Relaxed structures from a DFT study of these cases:
- a Ga dangling bond (backed by three N) with added Cl near the interface of Al2SiO5 on GaN(0001)
- a Ga dangling bond (backed by three N) near the interface of Al2SiO5 on GaN(0001)

They can include metastable forms and reference structures, such as a clean host or a free molecule. Learned potentials proposed many of the starting structures, and made any amorphous part.

A periodic cell (Al30ClGa75H3N75O76Si15), relaxed in r2SCAN:
275
Lattice="11.4785 0 0 -0.4415 11.47 0 0.5053 -0.5656 23.5528" pbc="T T T"
N 3.592 0.921 0.023
N 7.245 8.611 0.004
N 1.001 10.128 0.047
N 0.473 1.665 0.061
N 2.705 3.957 0.07
N 8.081 5.551 0.07
N 10.291 7.844 0.057
N 9.387 10.874 0.073
Ga 8.458 0.715 0.503
Ga 5.386 1.498 0.488
Ga 3.642 7.529 0.52
Ga 5.855 9.825 0.541
Ga 7.568 3.738 0.554
Ga 4.517 4.512 0.562
Ga 1.42 5.288 0.607
Ga 9.886 6 0.591
Ga 6.704 6.836 0.597
Ga 2.828 10.549 0.583
Ga 2.251 2.19 0.679
Ga 10.699 3.006 0.65
Ga 0.593 8.323 0.651
Ga 8.936 9.076 0.7
Ga -0.325 11.377 0.711
N 8.475 0.681 2.483
N 5.399 1.443 2.472
N 7.599 3.736 2.516
N 4.516 4.492 2.54
N 3.622 7.555 2.522
N 5.852 9.875 2.517
N 2.767 10.613 2.548
N 2.3 2.187 2.607
N 10.697 2.975 2.593
N 1.434 5.286 2.565
N 9.834 6.031 2.557
N 6.729 6.809 2.564
N 0.57 8.324 2.586
N 8.952 9.095 2.625
N -0.339 11.374 2.631
Ga 6.715 0.181 3.157
Ga 3.65 0.918 3.191
Ga 0.537 1.696 3.242
Ga 8.916 2.465 3.164
Ga 5.835 3.223 3.158
Ga 2.757 3.992 3.183
Ga 11.153 4.762 3.204
Ga 8.05 5.524 3.162
Ga 4.952 6.283 3.153
Ga 1.894 7.051 3.219
Ga 10.279 7.809 3.215
Ga 7.161 8.589 3.188
Ga 4.085 9.332 3.165
Ga 1.014 10.109 3.221
Ga 9.357 10.891 3.215
N 6.72 0.176 5.122
N 8.93 2.46 5.123
N 5.837 3.22 5.121
N 2.749 3.981 5.147
N 8.051 5.515 5.123
N 4.95 6.282 5.119
N 7.161 8.588 5.148
N 4.075 9.341 5.136
N 3.636 0.921 5.155
N 0.547 1.69 5.189
N 11.156 4.748 5.151
N 1.88 7.05 5.168
N 10.276 7.82 5.169
N 0.999 10.114 5.171
N 9.372 10.887 5.167
Ga 9.822 6.019 5.75
Ga 6.713 6.788 5.744
Ga 11.59 -0.096 5.811
Ga 8.48 0.689 5.774
Ga 5.395 1.446 5.778
Ga 2.318 2.202 5.808
Ga 10.694 2.968 5.78
Ga 7.602 3.729 5.755
Ga 4.515 4.502 5.762
Ga 1.441 5.264 5.79
Ga 3.651 7.558 5.791
Ga 0.573 8.334 5.803
Ga 8.93 9.093 5.774
Ga 5.83 9.862 5.773
Ga 2.761 10.608 5.818
N 8.486 0.693 7.725
N 5.383 1.446 7.732
N 10.701 2.963 7.736
N 7.602 3.723 7.713
N 4.507 4.499 7.718
N 1.444 5.268 7.742
N 9.834 6.008 7.691
N 6.707 6.78 7.697
N 3.652 7.553 7.746
N 8.936 9.09 7.741
N 5.824 9.863 7.732
N 11.59 -0.102 7.778
N 2.311 2.195 7.783
N 0.589 8.349 7.757
N 2.748 10.6 7.791
Ga 8.054 5.521 8.294
Ga 10.3 7.79 8.286
Ga 7.14 8.562 8.31
Ga 6.717 0.182 8.351
Ga 3.639 0.907 8.414
Ga 0.53 1.688 8.397
Ga 8.938 2.471 8.373
Ga 5.825 3.237 8.356
Ga 2.759 3.997 8.392
Ga 11.162 4.745 8.352
Ga 4.951 6.265 8.393
Ga 1.894 7.05 8.399
Ga 4.075 9.318 8.431
Ga 9.363 10.898 8.358
Ga 0.991 10.119 8.483
N 8.072 5.533 10.223
N 10.319 7.777 10.21
N 6.708 0.202 10.288
N 8.95 2.483 10.342
N 5.817 3.249 10.305
N 11.179 4.746 10.306
N 1.894 7.053 10.341
N 7.138 8.547 10.267
N 9.32 10.901 10.331
N 3.631 0.89 10.391
N 0.502 1.68 10.365
N 2.749 3.995 10.363
N 4.953 6.242 10.352
N 4.085 9.289 10.392
N 0.968 10.145 10.52
Ga 8.919 9.052 10.67
Ga 9.829 6.021 10.833
Ga 5.396 1.456 10.926
Ga 2.286 2.195 10.89
Ga 7.598 3.784 10.854
Ga 6.726 6.758 10.896
Ga 5.85 9.866 10.929
Ga 8.438 0.709 10.97
Ga 10.705 3.002 10.99
Ga 1.445 5.29 10.976
Ga 0.564 8.3 11.003
Ga 11.482 -0.07 11.08
Ga 4.507 4.492 11.051
Ga 3.654 7.505 11.108
Ga 2.813 10.565 11.141
O 6.273 10.146 12.633
O 2.227 2.086 12.747
O 7.554 3.824 12.705
O 9.792 5.656 12.679
O 6.892 6.454 12.688
Cl 9.667 8.812 12.706
O 8.329 1.053 12.848
O 5.451 1.763 12.79
O 0.943 8.092 12.831
O 11.057 0.403 12.927
O 11.109 3.176 12.893
O 4.195 4.116 12.917
O 1.236 5.428 12.883
O 3.642 7.035 12.873
O 3.319 10.339 12.909
Al 7.093 2.245 13.405
Al 0.611 1.793 13.532
Al 11.156 4.86 13.492
Al 8.2 5.418 13.52
Al 3.861 2.189 13.604
Al 2.27 6.595 13.82
Al 9.479 0.221 13.959
Si 6.491 10.025 14.198
Al 6.372 7.034 14.32
Si 0.663 8.693 14.309
O 8.168 10.13 14.368
O 1.257 10.189 14.424
Si 2.836 10.743 14.388
Si 4.348 4.689 14.458
O 3.423 0.84 14.611
O 8.13 7.007 14.685
O 5.934 8.62 14.746
O 5.637 5.53 14.819
O 8.812 4.461 14.873
Al 8.928 8.547 15.039
O 6.36 -0.273 15.115
O 7.098 2.401 15.072
O 4.124 3.183 15.135
O 3.034 5.452 15.105
O 10.741 8.319 15.087
O 0.815 1.74 15.202
O 11.201 5.366 15.242
O 1.52 7.571 15.157
O 9.756 0.885 15.497
O 3.496 10.246 15.858
Si 9.793 4.867 16.02
Al 11.543 6.961 16.381
Al 1.029 0.818 16.588
Si 6.658 2.438 16.569
O 8.72 9.077 16.641
Al 5.594 -0.367 16.658
Al 3.601 2.429 16.785
O 5.296 1.527 16.858
O 10.169 3.482 16.865
O 0.712 10.562 16.9
Al 9.528 1.656 16.978
O 1.82 3.524 16.981
Al 2.794 5.098 16.967
O 9.657 6.196 16.955
O 6.621 3.898 17.203
O 2.665 0.983 17.304
O 1.419 6.19 17.368
Al 2.645 10.651 17.409
O 7.791 1.615 17.491
Al 0.293 3.31 17.739
O 4.034 3.922 17.742
O 3.846 6.641 17.706
O 6.67 6.789 17.719
O 11.242 8.104 17.715
O 6.524 10.13 17.76
O 11.285 1.45 17.878
Si 8.13 9.685 17.97
Si 0.407 9.478 18.099
Al 8.393 6.761 18.244
O 4.206 10.832 18.215
O 2.051 9.122 18.269
O 9.315 -0.336 18.39
Al 2.318 7.343 18.425
Si 5.286 6.919 18.525
Al 5.589 4.105 18.585
O 8.305 8.418 19.003
O 11.348 4.116 19.225
Al 5.425 10.081 19.222
Al 10.706 0.221 19.271
O 9.196 2.55 19.323
O 8.824 5.308 19.254
O 4.955 8.321 19.296
O 11.301 10.338 19.293
Al 7.572 1.72 19.358
O 5.376 5.598 19.548
O 6.239 2.832 19.621
Si 9.754 4.087 19.652
O 7.044 0.104 19.973
O 2.06 6.955 20.041
O 10.682 0.941 20.938
O 5.347 10.025 21.091
O 1.79 -0.363 21.341
O 7.713 1.999 21.31
O 1.436 2.557 21.285
O 10.089 3.799 21.282
O 2.331 4.721 21.29
O 9.4 7.293 21.297
O 6.353 7.497 21.339
O 8.047 9.893 21.349
O 4.631 2.633 21.387
O 0.237 8.653 21.448
O 2.929 9.022 21.367
Si 6.266 2.945 21.48
Al 0.462 4.224 21.513
O 6.72 4.489 21.487
Al 5.675 5.874 21.491
O 0.283 6.018 21.465
Si 2.422 6.351 21.48
O 4.054 6.67 21.496
Al 4.615 8.426 21.504
Si 6.745 10.816 21.478
Al 9.454 2.139 21.61
Al 7.94 8.156 21.614
Al 0.848 0.99 21.758
Al 3.063 3.205 21.773
Si 1.53 9.588 21.823
Si 10.883 7.314 21.851
H 4.042 0.351 22.555
H 8.545 4.992 22.602
H 9.891 10.236 22.606
N 7.178 -0.334 23.254
N 6.327 2.688 23.396
N 2.318 6.515 23.361
N 9.467 1.931 23.473
N 11.696 4.159 23.484
N 5.482 5.712 23.518
N 4.635 8.732 23.485

A periodic cell (Al30ClGa75H3N75O76Si15, charge +2), relaxed in r2SCAN:
275
Lattice="11.4785 0 0 -0.4415 11.47 0 0.5053 -0.5656 23.5528" pbc="T T T"
N 3.582 0.928 0.022
N 7.235 8.612 0.048
N 0.989 10.137 0.047
N 0.467 1.67 0.07
N 2.695 3.969 0.082
N 8.074 5.56 0.083
N 10.279 7.851 0.072
N 9.376 10.875 0.086
Ga 8.452 0.729 0.49
Ga 5.377 1.501 0.484
Ga 7.565 3.739 0.537
Ga 3.632 7.535 0.524
Ga 10.683 3.012 0.64
Ga 4.505 4.518 0.569
Ga 1.416 5.299 0.619
Ga 9.876 6.01 0.605
Ga 6.691 6.833 0.614
Ga 5.842 9.838 0.552
Ga 2.814 10.559 0.575
Ga 2.243 2.199 0.679
Ga 0.581 8.334 0.655
Ga 8.932 9.084 0.722
Ga -0.335 11.384 0.712
N 8.46 0.698 2.481
N 5.383 1.456 2.471
N 7.586 3.749 2.511
N 4.5 4.505 2.548
N 3.604 7.567 2.53
N 5.834 9.888 2.528
N 2.748 10.628 2.547
N 2.286 2.201 2.609
N 10.681 2.99 2.591
N 1.42 5.301 2.581
N 9.818 6.05 2.582
N 6.711 6.818 2.583
N 0.549 8.338 2.603
N -0.356 11.387 2.639
N 8.937 9.107 2.656
Ga 6.699 0.199 3.144
Ga 5.821 3.236 3.145
Ga 4.93 6.293 3.149
Ga 3.635 0.933 3.179
Ga 0.522 1.715 3.228
Ga 8.9 2.482 3.151
Ga 2.743 4.003 3.179
Ga 11.139 4.772 3.198
Ga 8.032 5.53 3.157
Ga 1.878 7.064 3.218
Ga 10.264 7.824 3.227
Ga 7.137 8.601 3.183
Ga 4.064 9.346 3.154
Ga 0.999 10.126 3.212
Ga 9.339 10.915 3.205
N 6.697 0.2 5.114
N 3.615 0.942 5.149
N 8.911 2.487 5.116
N 5.816 3.242 5.116
N 2.729 4 5.148
N 8.029 5.531 5.131
N 4.924 6.297 5.12
N 4.045 9.358 5.131
N 0.529 1.714 5.183
N 11.135 4.768 5.16
N 1.858 7.068 5.181
N 10.247 7.844 5.232
N 7.128 8.605 5.162
N 0.979 10.133 5.175
N 9.349 10.915 5.176
Ga 8.448 0.726 5.75
Ga 7.575 3.743 5.747
Ga 9.792 6.012 5.731
Ga 6.681 6.795 5.727
Ga 8.879 9.139 5.733
Ga 5.791 9.895 5.747
Ga 11.577 -0.066 5.787
Ga 5.371 1.471 5.76
Ga 2.301 2.224 5.794
Ga 10.673 2.983 5.769
Ga 4.493 4.518 5.756
Ga 1.424 5.276 5.783
Ga 3.634 7.576 5.782
Ga 0.575 8.361 5.783
Ga 2.745 10.635 5.801
N 8.452 0.737 7.704
N 5.36 1.476 7.718
N 10.678 2.99 7.731
N 7.578 3.751 7.711
N 4.482 4.521 7.719
N 1.421 5.286 7.741
N 9.805 6.035 7.733
N 6.67 6.784 7.687
N 3.622 7.573 7.742
N 5.773 9.901 7.71
N 11.579 -0.068 7.758
N 2.294 2.22 7.774
N 0.548 8.371 7.808
N 8.876 9.14 7.809
N 2.719 10.626 7.778
Ga 10.241 7.84 8.009
Ga 6.688 0.216 8.327
Ga 5.798 3.259 8.35
Ga 8.008 5.537 8.3
Ga 7.026 8.567 8.257
Ga 9.354 10.998 8.304
Ga 3.622 0.935 8.397
Ga 0.521 1.724 8.381
Ga 8.913 2.508 8.365
Ga 2.741 4.013 8.391
Ga 11.157 4.755 8.352
Ga 4.913 6.278 8.397
Ga 1.881 7.049 8.395
Ga 4.029 9.341 8.415
Ga 0.975 10.168 8.472
N 8.05 5.55 10.228
N 7.034 8.555 10.222
N 6.695 0.228 10.26
N 0.499 1.696 10.349
N 8.935 2.515 10.335
N 5.795 3.273 10.301
N 11.174 4.75 10.303
N 1.888 7.047 10.331
N 9.315 10.977 10.294
N 3.627 0.921 10.372
N 2.73 4.014 10.366
N 4.933 6.259 10.364
Ga 8.75 9.21 10.39
N 4.035 9.301 10.373
N 0.967 10.183 10.492
N 10.257 7.836 10.682
Ga 5.387 1.481 10.926
Ga 2.281 2.213 10.889
Ga 7.565 3.79 10.863
Ga 9.795 5.913 10.882
Ga 6.702 6.763 10.913
Ga 5.778 9.91 10.9
Ga 8.406 0.757 10.962
Ga 10.697 2.992 10.992
Ga 1.432 5.295 10.998
Ga 0.702 8.358 11.012
Ga 11.49 -0.047 11.054
Ga 4.485 4.506 11.06
Ga 3.647 7.521 11.127
Ga 2.816 10.619 11.129
Cl 9.62 8.446 12.304
O 6.137 10.259 12.598
O 2.242 2.065 12.744
O 7.555 3.802 12.71
O 9.788 5.58 12.714
O 6.902 6.425 12.693
O 8.358 1.039 12.839
O 5.465 1.781 12.787
O 0.947 8.168 12.816
O 11.091 0.339 12.899
O 11.12 3.125 12.885
O 4.174 4.136 12.922
O 1.188 5.438 12.891
O 3.569 7.055 12.89
O 3.351 10.4 12.874
Al 7.113 2.22 13.422
Al 0.633 1.745 13.525
Al 11.153 4.787 13.535
Al 8.191 5.366 13.545
Al 3.878 2.212 13.604
Al 2.205 6.594 13.848
Al 9.519 0.148 13.909
O 8.247 9.965 13.996
Si 6.524 10.01 14.108
Al 6.393 7.014 14.321
Si 0.618 8.783 14.282
O 1.372 10.191 14.447
Si 2.917 10.766 14.378
Si 4.325 4.713 14.468
O 3.482 0.863 14.625
O 8.163 7.001 14.671
O 5.962 8.613 14.651
O 10.576 8.77 14.712
O 5.626 5.54 14.826
O 8.795 4.433 14.9
Al 8.888 8.566 15.027
O 7.131 2.383 15.083
O 4.126 3.205 15.14
O 3.007 5.473 15.12
O 1.264 7.511 15.137
O 6.575 -0.329 15.159
O 0.792 1.695 15.193
O 11.211 5.249 15.29
O 9.726 0.722 15.485
O 3.607 10.255 15.828
Si 9.782 4.748 16.068
Al 0.125 6.747 16.474
O 8.63 9.289 16.505
Al 1.087 0.819 16.593
Si 6.703 2.43 16.583
Al 5.669 -0.394 16.651
O 5.344 1.497 16.83
Al 3.671 2.379 16.773
O 10.137 3.364 16.888
O 0.779 10.564 16.874
Al 9.52 1.36 17.035
O 1.791 3.495 16.99
Al 2.805 5.026 17.004
O 9.701 6.116 16.977
O 6.63 3.889 17.214
O 2.72 0.962 17.29
O 1.484 6.156 17.447
Al 2.687 10.622 17.378
O 7.801 1.602 17.532
O 11.186 8.131 17.454
Al 0.263 3.239 17.749
O 3.908 6.599 17.695
O 6.725 6.795 17.736
O 4.041 3.871 17.754
O 6.541 10.135 17.795
O 11.331 1.382 17.899
Si 8.148 9.722 17.927
Si 0.419 9.423 17.992
O 2.056 9.054 18.19
O 4.228 10.807 18.202
O 9.369 -0.265 18.305
Al 8.436 6.734 18.27
Si 5.332 6.905 18.529
Al 2.433 7.323 18.457
Al 5.595 4.087 18.599
O 8.44 8.441 18.886
O 11.332 4.102 19.205
Al 5.427 10.071 19.237
O 11.273 10.203 19.223
Al 10.776 0.153 19.288
O 8.826 5.298 19.286
O 4.959 8.306 19.283
Al 7.557 1.716 19.394
O 9.181 2.533 19.454
O 6.222 2.817 19.637
O 5.401 5.588 19.552
Si 9.763 4.081 19.682
O 7.076 0.08 19.974
O 2.064 6.97 20.056
O 10.692 0.901 20.931
O 5.344 10.022 21.096
O 1.754 -0.368 21.312
O 1.423 2.567 21.307
O 10.113 3.813 21.311
O 2.325 4.728 21.306
O 9.384 7.29 21.31
O 7.671 1.967 21.35
O 4.616 2.621 21.406
O 6.353 7.496 21.35
O 2.924 9.036 21.373
O 8.04 9.863 21.351
Si 6.248 2.934 21.506
O 6.708 4.478 21.505
Al 5.673 5.871 21.502
O 0.285 6.029 21.479
Si 2.415 6.356 21.496
O 4.051 6.673 21.507
Al 4.606 8.43 21.527
O 0.222 8.654 21.459
Si 6.749 10.805 21.485
Al 9.44 2.137 21.55
Al 0.462 4.233 21.553
Al 7.93 8.142 21.688
Al 0.842 0.994 21.768
Al 3.055 3.209 21.783
Si 1.516 9.591 21.818
Si 10.871 7.317 21.862
H 4.035 0.365 22.553
H 8.545 5.009 22.615
H 9.886 10.228 22.619
N 7.173 -0.34 23.26
N 9.463 1.936 23.443
N 6.313 2.694 23.416
N 2.311 6.526 23.375
N 11.691 4.174 23.513
N 5.473 5.718 23.532
N 4.626 8.739 23.498

A periodic cell (Al30ClGa75H3N75O76Si15, charge +2), relaxed in r2SCAN:
275
Lattice="11.4785 0 0 -0.4415 11.47 0 0.5053 -0.5656 23.5528" pbc="T T T"
N 3.581 0.945 0.023
N 0.453 1.69 0.037
N 0.993 10.156 0.038
N 2.691 3.975 0.068
N 8.073 5.579 0.081
N 10.299 7.865 0.059
N 9.372 10.895 0.051
N 7.172 8.614 0.252
Ga 8.458 0.758 0.48
Ga 5.37 1.523 0.497
Ga 7.568 3.751 0.538
Ga 3.646 7.56 0.538
Ga 5.812 9.905 0.544
Ga 10.68 3.031 0.624
Ga 4.494 4.518 0.569
Ga 1.417 5.309 0.609
Ga 9.882 6.023 0.596
Ga 6.686 6.807 0.642
Ga 0.601 8.351 0.646
Ga 2.804 10.585 0.592
Ga 2.229 2.206 0.672
Ga 8.951 9.103 0.656
Ga -0.337 11.405 0.695
N 8.467 0.703 2.465
N 5.387 1.459 2.474
N 7.591 3.748 2.505
N 4.504 4.505 2.542
N 3.617 7.57 2.529
N 5.835 9.896 2.531
N 2.288 2.199 2.6
N 10.686 2.992 2.574
N 1.427 5.304 2.564
N 9.825 6.046 2.558
N 6.712 6.811 2.606
N 0.565 8.34 2.578
N 8.938 9.108 2.605
N 2.756 10.628 2.551
N -0.35 11.388 2.616
Ga 6.713 0.213 3.157
Ga 3.638 0.935 3.195
Ga 0.524 1.712 3.233
Ga 8.912 2.481 3.159
Ga 5.83 3.237 3.159
Ga 2.742 4 3.185
Ga 11.146 4.773 3.201
Ga 8.054 5.521 3.173
Ga 4.927 6.287 3.177
Ga 1.879 7.065 3.225
Ga 10.274 7.822 3.207
Ga 7.152 8.608 3.193
Ga 4.066 9.348 3.178
Ga 1 10.125 3.221
Ga 9.347 10.914 3.2
N 6.713 0.183 5.116
N 8.923 2.468 5.115
N 5.83 3.227 5.119
N 2.742 3.989 5.145
N 11.148 4.759 5.147
N 8.045 5.522 5.129
N 4.941 6.289 5.131
N 7.154 8.595 5.147
N 4.07 9.349 5.141
N 3.63 0.929 5.155
N 0.538 1.701 5.178
N 1.873 7.061 5.17
N 10.267 7.831 5.16
N 0.993 10.121 5.167
N 9.362 10.893 5.152
Ga 11.584 -0.086 5.803
Ga 8.472 0.698 5.772
Ga 5.386 1.452 5.784
Ga 2.309 2.209 5.808
Ga 10.686 2.978 5.779
Ga 7.595 3.732 5.761
Ga 4.506 4.503 5.771
Ga 1.433 5.272 5.793
Ga 9.819 6.031 5.756
Ga 6.707 6.795 5.754
Ga 3.639 7.568 5.804
Ga 0.561 8.344 5.81
Ga 8.926 9.101 5.777
Ga 5.824 9.872 5.781
Ga 2.752 10.619 5.824
N 8.476 0.693 7.718
N 5.383 1.442 7.737
N 10.695 2.967 7.73
N 7.597 3.721 7.713
N 4.505 4.499 7.72
N 1.441 5.272 7.741
N 9.828 6.017 7.697
N 6.702 6.781 7.702
N 8.933 9.091 7.738
N 5.823 9.862 7.735
N 11.591 -0.098 7.762
N 2.312 2.196 7.776
N 3.648 7.558 7.751
N 0.576 8.35 7.763
N 2.749 10.599 7.793
Ga 8.049 5.518 8.3
Ga 10.29 7.796 8.311
Ga 7.14 8.562 8.319
Ga 9.365 10.905 8.345
Ga 6.716 0.176 8.37
Ga 3.637 0.908 8.421
Ga 0.529 1.691 8.389
Ga 8.936 2.468 8.374
Ga 5.821 3.234 8.364
Ga 2.756 3.996 8.394
Ga 11.158 4.747 8.353
Ga 4.945 6.264 8.402
Ga 1.889 7.054 8.404
Ga 4.078 9.32 8.446
Ga 0.988 10.123 8.483
N 8.065 5.516 10.226
N 6.708 0.183 10.315
N 0.507 1.683 10.346
N 8.948 2.47 10.341
N 5.811 3.241 10.312
N 11.175 4.747 10.303
N 1.889 7.059 10.342
N 10.299 7.782 10.251
N 7.144 8.537 10.271
N 9.331 10.908 10.298
N 3.631 0.887 10.397
N 2.75 3.993 10.359
N 4.944 6.238 10.358
N 4.096 9.284 10.406
N 0.972 10.142 10.51
Ga 8.917 9.066 10.671
Ga 9.819 6.013 10.835
Ga 5.395 1.449 10.939
Ga 2.284 2.195 10.892
Ga 7.593 3.764 10.861
Ga 6.721 6.748 10.895
Ga 8.451 0.693 10.966
Ga 10.706 2.994 10.979
Ga 1.447 5.29 10.964
Ga 0.558 8.304 11.002
Ga 5.86 9.85 10.97
Ga 11.492 -0.064 11.068
Ga 4.502 4.486 11.062
Ga 3.647 7.503 11.122
Ga 2.812 10.559 11.139
O 2.225 2.082 12.746
O 7.572 3.756 12.711
O 9.784 5.675 12.682
O 6.856 6.387 12.68
Cl 9.656 9.15 12.742
O 6.414 9.986 12.666
O 5.461 1.729 12.81
O 0.846 8.062 12.829
O 11.089 0.419 12.903
O 8.338 0.942 12.861
O 11.107 3.177 12.871
O 4.185 4.089 12.925
O 1.254 5.416 12.864
O 3.626 7.041 12.89
O 3.313 10.295 12.909
Al 7.122 2.169 13.418
Al 11.167 4.858 13.45
Al 0.607 1.804 13.532
Al 8.187 5.37 13.504
Al 3.854 2.153 13.606
Al 2.265 6.564 13.837
Al 9.513 0.063 13.918
Al 6.327 6.975 14.304
Si 0.605 8.666 14.304
Si 6.467 9.927 14.255
O 1.227 10.152 14.423
Si 2.806 10.705 14.379
Si 4.334 4.646 14.47
O 3.391 0.8 14.599
O 8.119 10.02 14.633
O 8.096 6.941 14.663
O 8.83 4.417 14.845
O 5.633 5.467 14.835
O 5.863 8.539 14.796
O 6.287 -0.317 15.064
O 7.182 2.324 15.094
O 4.11 3.141 15.146
O 3.03 5.429 15.124
O 10.686 8.312 15.115
Al 8.883 8.429 15.133
O 0.804 1.779 15.212
O 11.251 5.31 15.202
O 1.466 7.54 15.151
O 9.82 0.76 15.445
O 3.46 10.222 15.861
Si 9.847 4.815 15.956
Al 11.542 6.929 16.392
Al 5.523 -0.379 16.605
Al 1.02 0.809 16.566
Si 6.696 2.409 16.576
Al 9.555 1.675 16.821
Al 3.599 2.432 16.811
O 10.183 3.44 16.824
O 5.324 1.511 16.866
O 9.73 6.148 16.884
O 8.595 8.57 16.862
O 0.694 10.555 16.911
O 1.829 3.51 17.043
Al 2.789 5.09 16.981
O 6.661 3.871 17.205
O 2.657 0.974 17.296
O 1.423 6.186 17.39
Al 2.616 10.639 17.41
O 7.872 1.612 17.5
O 4.064 3.948 17.734
O 3.847 6.672 17.748
O 6.643 6.806 17.659
O 11.217 8.092 17.727
O 6.504 10.087 17.709
Al 0.28 3.287 17.76
O 11.23 1.423 17.861
Al 8.402 6.833 18.015
Si 8.059 9.616 17.978
Si 0.399 9.463 18.109
O 4.19 10.819 18.197
O 2.039 9.11 18.275
O 8.914 10.958 18.324
Al 2.307 7.338 18.449
Si 5.297 6.945 18.521
Al 5.62 4.135 18.573
Al 10.689 0.18 19.23
O 11.297 4.147 19.196
O 8.825 5.437 19.193
O 8.153 8.406 19.152
Al 5.423 10.129 19.214
Al 7.545 1.75 19.345
O 11.304 10.316 19.313
O 5.051 8.336 19.359
O 9.111 2.649 19.466
O 6.216 2.852 19.629
O 5.445 5.637 19.558
Si 9.717 4.2 19.662
O 7.055 0.093 19.89
O 2.099 6.99 20.084
O 10.657 0.963 20.873
Al 8.013 8.282 20.926
O 5.362 10.084 21.098
O 1.781 -0.325 21.331
O 7.634 1.906 21.339
O 1.402 2.606 21.277
O 10.064 3.898 21.296
O 2.355 4.759 21.302
O 8.064 9.98 21.347
O 4.605 2.614 21.395
O 0.239 6.039 21.433
O 9.39 7.382 21.365
O 0.252 8.677 21.443
O 2.943 9.073 21.365
Al 9.415 2.201 21.505
Si 6.231 2.93 21.496
Al 0.443 4.27 21.527
O 6.718 4.474 21.503
Al 5.752 5.916 21.479
Si 2.501 6.376 21.504
O 4.132 6.722 21.502
O 6.49 7.553 21.452
Al 4.622 8.498 21.527
Si 6.751 10.903 21.471
Al 0.815 1.023 21.725
Al 3.044 3.218 21.77
Si 1.533 9.628 21.815
Si 10.896 7.346 21.854
H 4.032 0.374 22.555
H 8.54 5.04 22.614
H 9.875 10.264 22.583
N 7.17 -0.309 23.261
N 9.458 1.966 23.407
N 6.31 2.71 23.406
N 2.338 6.543 23.354
N 11.693 4.195 23.488
N 5.478 5.727 23.538
N 4.617 8.766 23.495
